Relaxed structures: CuZn(110) on TaN(110) (rock salt structure)

The metal film is strained to fit the substrate, and the learned potential PET-MAD placed it. DFT then relaxed the substrate's upper half and the film's two nearest planes, with the rest of the film rigid.

The substrate's slab alone (36 N and 36 Ta atoms), relaxed in r2SCAN+rVV10:
72
Lattice="0 8.7741 0 -9.3063 0 0 0 0 27.2223" pbc="T T F"
N -6.204 2.274 5.5
N -3.102 2.274 5.5
N 0 2.274 5.5
N -6.204 6.661 5.5
N -3.102 6.661 5.5
N 0 6.661 5.5
Ta -6.204 0.008 5.679
Ta -3.102 0.008 5.679
Ta 0 0.008 5.679
Ta -6.204 4.395 5.679
Ta -3.102 4.395 5.679
Ta 0 4.395 5.679
Ta -7.755 2.477 6.866
Ta -4.653 2.477 6.866
Ta -1.551 2.477 6.866
Ta -7.755 6.864 6.866
Ta -4.653 6.864 6.866
Ta -1.551 6.864 6.866
N -7.755 0.369 7.075
N -4.653 0.369 7.075
N -1.551 0.369 7.075
N -7.755 4.756 7.075
N -4.653 4.756 7.075
N -1.551 4.756 7.075
Ta -6.204 0 8.581
Ta -3.102 0 8.581
Ta 0 0 8.581
N -6.204 2.193 8.581
N -3.102 2.193 8.581
N 0 2.193 8.581
Ta -6.204 4.387 8.581
Ta -3.102 4.387 8.581
Ta 0 4.387 8.581
N -6.204 6.58 8.581
N -3.102 6.58 8.581
N 0 6.58 8.581
Ta -7.755 2.494 10.018
Ta -4.652 2.482 10.023
Ta -1.555 6.845 10.044
Ta -7.758 6.853 10.043
Ta -4.647 6.857 10.042
N -7.743 0.292 10.106
N -4.668 0.288 10.118
Ta -1.555 2.494 10.051
N -1.549 4.685 10.108
N -1.551 0.274 10.158
N -7.762 4.668 10.18
N -4.646 4.663 10.178
N -9.278 2.366 11.599
N -3.13 2.358 11.605
N -6.208 2.461 11.608
N -6.204 6.684 11.607
N -3.096 6.754 11.614
N -0.006 6.757 11.611
Ta -9.239 0.178 11.847
Ta -6.22 0.2 11.804
Ta -3.147 0.174 11.862
Ta -3.023 4.56 11.866
Ta -0.077 4.563 11.867
Ta -6.208 4.561 11.957
N -1.544 0.198 13
Ta -7.762 2.143 13.096
Ta -4.652 2.152 13.089
Ta -1.548 2.604 13.072
N -7.782 4.587 13.087
N -4.625 4.584 13.087
Ta -1.548 6.532 13.095
Ta -7.773 7.001 13.074
Ta -4.638 6.993 13.069
N -7.764 0.184 13.488
N -4.652 0.185 13.457
N -1.55 4.571 13.525

The strained film alone (28 Cu and 28 Zn atoms), relaxed in r2SCAN+rVV10:
56
Lattice="0 8.7741 0 -9.3063 0 0 0 0 27.2223" pbc="T T F"
Zn -5.884 6.631 15.098
Zn -2.767 0.221 15.21
Zn -4.124 4.136 15.292
Zn -1.645 4.993 15.347
Zn -8.372 5.905 15.326
Cu -5.167 0.154 15.393
Zn -0.286 1.047 15.382
Zn -6.945 1.916 15.363
Cu -3.493 6.676 15.393
Cu -2.196 2.597 15.548
Cu -6.517 4.32 15.475
Cu -7.659 8.303 15.545
Cu -8.963 3.476 15.591
Cu -0.967 7.398 15.588
Zn -3.744 1.597 17.291
Cu -5.617 2.973 17.437
Zn -4.971 5.447 17.436
Cu -8.3 1.687 17.522
Cu -0.319 5.434 17.506
Cu -6.977 6.688 17.518
Cu -4.327 7.896 17.512
Zn -6.3 0.437 17.551
Cu -1.691 0.419 17.555
Zn -0.985 2.925 17.6
Cu -3.028 4.082 17.558
Zn -7.638 4.187 17.597
Zn -2.34 6.634 17.554
Zn -8.972 7.957 17.573
Cu -4.993 1.047 19.571
Zn -0.34 1.047 19.571
Zn -6.988 2.301 19.571
Cu -2.334 2.301 19.571
Cu -8.982 3.554 19.571
Zn -4.329 3.554 19.571
Cu -6.323 4.808 19.571
Zn -1.67 4.808 19.571
Zn -8.317 6.061 19.571
Cu -3.664 6.061 19.571
Zn -5.658 7.315 19.571
Cu -1.005 7.315 19.571
Cu -7.652 8.568 19.571
Zn -2.999 8.568 19.571
Zn -6.323 0.421 21.626
Cu -1.67 0.421 21.626
Cu -8.317 1.674 21.626
Zn -3.664 1.674 21.626
Cu -5.658 2.928 21.626
Zn -1.005 2.928 21.626
Zn -7.652 4.181 21.626
Cu -2.999 4.181 21.626
Zn -4.993 5.434 21.626
Cu -0.34 5.434 21.626
Cu -6.988 6.688 21.626
Zn -2.334 6.688 21.626
Zn -8.982 7.941 21.626
Cu -4.329 7.941 21.626

The substrate's slab alone (36 N and 36 Ta atoms), relaxed in r2SCAN+rVV10:
72
Lattice="0 8.7741 0 -9.3063 0 0 0 0 27.2223" pbc="T T F"
N -6.204 2.274 5.5
N -3.102 2.274 5.5
N 0 2.274 5.5
N -6.204 6.661 5.5
N -3.102 6.661 5.5
N 0 6.661 5.5
Ta -6.204 0.008 5.679
Ta -3.102 0.008 5.679
Ta 0 0.008 5.679
Ta -6.204 4.395 5.679
Ta -3.102 4.395 5.679
Ta 0 4.395 5.679
Ta -7.755 2.477 6.866
Ta -4.653 2.477 6.866
Ta -1.551 2.477 6.866
Ta -7.755 6.864 6.866
Ta -4.653 6.864 6.866
Ta -1.551 6.864 6.866
N -7.755 0.369 7.075
N -4.653 0.369 7.075
N -1.551 0.369 7.075
N -7.755 4.756 7.075
N -4.653 4.756 7.075
N -1.551 4.756 7.075
Ta -6.204 0 8.581
Ta -3.102 0 8.581
Ta 0 0 8.581
N -6.204 2.193 8.581
N -3.102 2.193 8.581
N 0 2.193 8.581
Ta -6.204 4.387 8.581
Ta -3.102 4.387 8.581
Ta 0 4.387 8.581
N -6.204 6.58 8.581
N -3.102 6.58 8.581
N 0 6.58 8.581
N -7.755 0.281 10.106
N -4.653 0.281 10.106
N -1.55 0.281 10.106
Ta -7.756 2.46 10.076
Ta -4.654 2.46 10.076
Ta -1.552 2.46 10.076
N -7.755 4.668 10.106
N -4.653 4.668 10.106
N -1.55 4.668 10.106
Ta -7.756 6.847 10.076
Ta -4.654 6.847 10.076
Ta -1.552 6.847 10.076
N -6.205 2.121 11.584
N -3.102 2.121 11.584
N 0 2.121 11.584
N -6.205 6.508 11.584
N -3.102 6.508 11.584
N 0 6.508 11.584
Ta -6.204 0.006 11.812
Ta -3.102 0.006 11.812
Ta 0.001 0.006 11.812
Ta -6.204 4.393 11.812
Ta -3.102 4.393 11.812
Ta 0.001 4.393 11.812
Ta -7.755 2.448 12.997
Ta -4.653 2.448 12.997
Ta -1.551 2.448 12.997
Ta -7.755 6.834 12.997
Ta -4.653 6.834 12.997
Ta -1.551 6.834 12.997
N -7.755 0.204 13.179
N -4.653 0.204 13.178
N -1.551 0.204 13.178
N -7.755 4.591 13.179
N -4.653 4.591 13.179
N -1.551 4.591 13.179

The strained film alone (28 Cu and 28 Zn atoms), relaxed in r2SCAN+rVV10:
56
Lattice="0 8.7741 0 -9.3063 0 0 0 0 27.2223" pbc="T T F"
Zn -0.297 1.023 15.367
Zn -6.944 2.277 15.367
Zn -4.285 3.53 15.367
Zn -1.626 4.784 15.367
Zn -8.274 6.037 15.367
Zn -5.615 7.29 15.367
Zn -2.956 8.544 15.367
Cu -4.95 1.023 15.615
Cu -2.291 2.277 15.615
Cu -8.939 3.53 15.615
Cu -6.28 4.784 15.615
Cu -3.621 6.037 15.615
Cu -0.962 7.29 15.615
Cu -7.609 8.544 15.615
Cu -1.626 0.398 17.515
Cu -8.273 1.651 17.515
Cu -5.614 2.905 17.515
Cu -2.955 4.158 17.515
Cu -0.296 5.412 17.515
Cu -6.944 6.665 17.515
Cu -4.285 7.918 17.515
Zn -6.279 0.398 17.604
Zn -3.62 1.651 17.604
Zn -0.961 2.905 17.604
Zn -7.609 4.158 17.604
Zn -4.95 5.412 17.604
Zn -2.291 6.665 17.604
Zn -8.938 7.919 17.604
Cu -4.949 1.027 19.614
Zn -0.296 1.027 19.614
Zn -6.943 2.28 19.614
Cu -2.29 2.28 19.614
Cu -8.937 3.534 19.614
Zn -4.284 3.534 19.614
Cu -6.278 4.787 19.614
Zn -1.625 4.787 19.614
Zn -8.273 6.041 19.614
Cu -3.619 6.041 19.614
Zn -5.614 7.294 19.614
Cu -0.96 7.294 19.614
Cu -7.608 8.547 19.614
Zn -2.955 8.547 19.614
Zn -6.278 0.4 21.669
Cu -1.625 0.4 21.669
Cu -8.273 1.654 21.669
Zn -3.619 1.653 21.669
Cu -5.614 2.907 21.669
Zn -0.961 2.907 21.669
Zn -7.608 4.16 21.669
Cu -2.955 4.16 21.669
Zn -4.949 5.414 21.669
Cu -0.296 5.414 21.669
Cu -6.943 6.667 21.669
Zn -2.29 6.667 21.669
Zn -8.937 7.921 21.669
Cu -4.284 7.921 21.669
